Relaxed crystal structures

Ti3Fe4Ge6 (P21/m), relaxed in PBEsol:
{"group": "P2_1/m", "cell": {"a": 5.183, "b": 5.09, "c": 14.168, "beta": 100.47}, "sites": [["Ti", "2e", 0.0717, 0.25, 0.1455], ["Ti", "2e", 0.4253, 0.25, 0.8508], ["Ti", "2e", 0.7435, 0.25, 0.4906], ["Fe", "4f", 0.0852, 0.5024, 0.6908], ["Fe", "4f", 0.3949, 0.0012, 0.3101], ["Ge", "2e", 0.209, 0.25, 0.4198], ["Ge", "2e", 0.2929, 0.25, 0.5889], ["Ge", "2e", 0.5984, 0.25, 0.1996], ["Ge", "2e", 0.903, 0.25, 0.8068], ["Ge", "4f", 0.251, 0, 0]]}

Ti3Mn6Al2Si2 (R-3m), relaxed in PBEsol:
{"group": "R-3m", "cell": {"a": 4.094, "c": 32.423}, "sites": [["Ti", "3a", 0, 0, 0], ["Ti", "6c", 0, 0, 0.2333], ["Mn", "6c", 0, 0, 0.308], ["Mn", "6c", 0, 0, 0.0744], ["Mn", "6c", 0, 0, 0.4649], ["Si", "6c", 0, 0, 0.3848], ["Al", "6c", 0, 0, 0.1502]]}

Ti3Mn6Al2Ge2 (R-3m), relaxed in PBEsol:
{"group": "R-3m", "cell": {"a": 4.133, "c": 32.695}, "sites": [["Ti", "3a", 0, 0, 0], ["Ti", "6c", 0, 0, 0.2328], ["Mn", "6c", 0, 0, 0.3078], ["Mn", "6c", 0, 0, 0.0753], ["Mn", "6c", 0, 0, 0.4659], ["Ge", "6c", 0, 0, 0.3854], ["Al", "6c", 0, 0, 0.1503]]}
